Relaxed surfaces of MgS (Fm-3m)

Miller indices refer to the conventional cell with roughly a = 5.2 Å. A slab's termination, or an adsorbate's site, needn't be the most stable one. Unless it was free, the lattice is the bulk crystal's, which may come from another functional.

A (100) slab (6 Mg and 6 S atoms), relaxed in r2SCAN:
12
Lattice="3.6796 0 0 0 3.6796 0 0 0 27.3295" pbc="T T F"
S 1.84 1.84 7.089
Mg 0 0 7.283
Mg 1.84 1.84 9.707
S 0 0 9.787
Mg 0 0 12.387
S 1.84 1.84 12.351
Mg 1.84 1.84 14.942
S 0 0 14.978
S 1.84 1.84 17.543
Mg 0 0 17.623
Mg 1.84 1.84 20.047
S 0 0 20.241
